Relaxed structures: Ti2CoAl3

Hydrostatic pressure was applied to Ti2CoAl3. The atoms and the lattice relaxed at each pressure.

Ti2CoAl3 (R-3m), relaxed in LDA (GPAW):
{"group": "R-3m", "cell": {"a": 5.021, "c": 11.604}, "sites": [["Al", "9d", 0, 0.5, 0.5], ["Co", "3a", 0, 0, 0], ["Ti", "6c", 0, 0, 0.3742]]}

Ti2CoAl3 (R-3m), relaxed in MS-PBEl (VASP):
{"group": "R-3m", "cell": {"a": 5.096, "c": 11.83}, "sites": [["Al", "9d", 0, 0.5, 0.5], ["Co", "3a", 0, 0, 0], ["Ti", "6c", 0, 0, 0.3729]]}

Ti2CoAl3 (R-3m), relaxed in optB88-vdW (CP2K):
{"group": "R-3m", "cell": {"a": 5.092, "c": 11.834}, "sites": [["Al", "9d", 0, 0.5, 0.5], ["Co", "3a", 0, 0, 0], ["Ti", "6c", 0, 0, 0.373]]}

Ti2CoAl3 (R-3m), at 2 GPa, relaxed in r2SCAN (our DFT code):
{"group": "R-3m", "cell": {"a": 5.043, "c": 11.764}, "sites": [["Al", "9d", 0, 0.5, 0.5], ["Co", "3a", 0, 0, 0], ["Ti", "6c", 0, 0, 0.373]]}

Ti2CoAl3 (R-3m), at 2 GPa, relaxed in PBEsol (our DFT code):
{"group": "R-3m", "cell": {"a": 5.033, "c": 11.689}, "sites": [["Al", "9d", 0, 0.5, 0.5], ["Co", "3a", 0, 0, 0], ["Ti", "6c", 0, 0, 0.3731]]}

Ti2CoAl3 (R-3m), at 2 GPa, relaxed in LDA (GPAW):
{"group": "R-3m", "cell": {"a": 4.997, "c": 11.561}, "sites": [["Al", "9d", 0, 0.5, 0.5], ["Co", "3a", 0, 0, 0], ["Ti", "6c", 0, 0, 0.3742]]}

Ti2CoAl3 (R-3m), at 2 GPa, relaxed in MS-PBEl (VASP):
{"group": "R-3m", "cell": {"a": 5.07, "c": 11.778}, "sites": [["Al", "9d", 0, 0.5, 0.5], ["Co", "3a", 0, 0, 0], ["Ti", "6c", 0, 0, 0.3729]]}

Ti2CoAl3 (R-3m), at 2 GPa, relaxed in HSE06 (our DFT code):
{"group": "R-3m", "cell": {"a": 5.042, "c": 11.675}, "sites": [["Al", "9d", 0, 0.5, 0.5], ["Co", "3a", 0, 0, 0], ["Ti", "6c", 0, 0, 0.3739]]}

Ti2CoAl3 (R-3m), at 2 GPa, relaxed in optB88-vdW (CP2K):
{"group": "R-3m", "cell": {"a": 5.065, "c": 11.782}, "sites": [["Al", "9d", 0, 0.5, 0.5], ["Co", "3a", 0, 0, 0], ["Ti", "6c", 0, 0, 0.373]]}

Ti2CoAl3 (R-3m), at 4 GPa, relaxed in r2SCAN (our DFT code):
{"group": "R-3m", "cell": {"a": 5.02, "c": 11.719}, "sites": [["Al", "9d", 0, 0.5, 0.5], ["Co", "3a", 0, 0, 0], ["Ti", "6c", 0, 0, 0.373]]}

Ti2CoAl3 (R-3m), at 4 GPa, relaxed in PBEsol (our DFT code):
{"group": "R-3m", "cell": {"a": 5.01, "c": 11.643}, "sites": [["Al", "9d", 0, 0.5, 0.5], ["Co", "3a", 0, 0, 0], ["Ti", "6c", 0, 0, 0.3731]]}

Ti2CoAl3 (R-3m), at 4 GPa, relaxed in LDA (GPAW):
{"group": "R-3m", "cell": {"a": 4.976, "c": 11.519}, "sites": [["Al", "9d", 0, 0.5, 0.5], ["Co", "3a", 0, 0, 0], ["Ti", "6c", 0, 0, 0.3742]]}

Ti2CoAl3 (R-3m), at 4 GPa, relaxed in MS-PBEl (VASP):
{"group": "R-3m", "cell": {"a": 5.047, "c": 11.729}, "sites": [["Al", "9d", 0, 0.5, 0.5], ["Co", "3a", 0, 0, 0], ["Ti", "6c", 0, 0, 0.3729]]}

Ti2CoAl3 (R-3m), at 4 GPa, relaxed in HSE06 (our DFT code):
{"group": "R-3m", "cell": {"a": 5.02, "c": 11.632}, "sites": [["Al", "9d", 0, 0.5, 0.5], ["Co", "3a", 0, 0, 0], ["Ti", "6c", 0, 0, 0.3739]]}

Ti2CoAl3 (R-3m), at 4 GPa, relaxed in optB88-vdW (CP2K):
{"group": "R-3m", "cell": {"a": 5.04, "c": 11.734}, "sites": [["Al", "9d", 0, 0.5, 0.5], ["Co", "3a", 0, 0, 0], ["Ti", "6c", 0, 0, 0.3731]]}

Ti2CoAl3 (R-3m), at 8 GPa, relaxed in r2SCAN (our DFT code):
{"group": "R-3m", "cell": {"a": 4.979, "c": 11.634}, "sites": [["Al", "9d", 0, 0.5, 0.5], ["Co", "3a", 0, 0, 0], ["Ti", "6c", 0, 0, 0.3731]]}

Ti2CoAl3 (R-3m), at 8 GPa, relaxed in PBEsol (our DFT code):
{"group": "R-3m", "cell": {"a": 4.968, "c": 11.557}, "sites": [["Al", "9d", 0, 0.5, 0.5], ["Co", "3a", 0, 0, 0], ["Ti", "6c", 0, 0, 0.3732]]}

Ti2CoAl3 (R-3m), at 8 GPa, relaxed in LDA (GPAW):
{"group": "R-3m", "cell": {"a": 4.936, "c": 11.44}, "sites": [["Al", "9d", 0, 0.5, 0.5], ["Co", "3a", 0, 0, 0], ["Ti", "6c", 0, 0, 0.3742]]}

Ti2CoAl3 (R-3m), at 8 GPa, relaxed in MS-PBEl (VASP):
{"group": "R-3m", "cell": {"a": 5.003, "c": 11.64}, "sites": [["Al", "9d", 0, 0.5, 0.5], ["Co", "3a", 0, 0, 0], ["Ti", "6c", 0, 0, 0.373]]}

Ti2CoAl3 (R-3m), at 8 GPa, relaxed in HSE06 (our DFT code):
{"group": "R-3m", "cell": {"a": 4.978, "c": 11.551}, "sites": [["Al", "9d", 0, 0.5, 0.5], ["Co", "3a", 0, 0, 0], ["Ti", "6c", 0, 0, 0.3738]]}

Ti2CoAl3 (R-3m), at 8 GPa, relaxed in optB88-vdW (CP2K):
{"group": "R-3m", "cell": {"a": 4.995, "c": 11.643}, "sites": [["Al", "9d", 0, 0.5, 0.5], ["Co", "3a", 0, 0, 0], ["Ti", "6c", 0, 0, 0.3731]]}
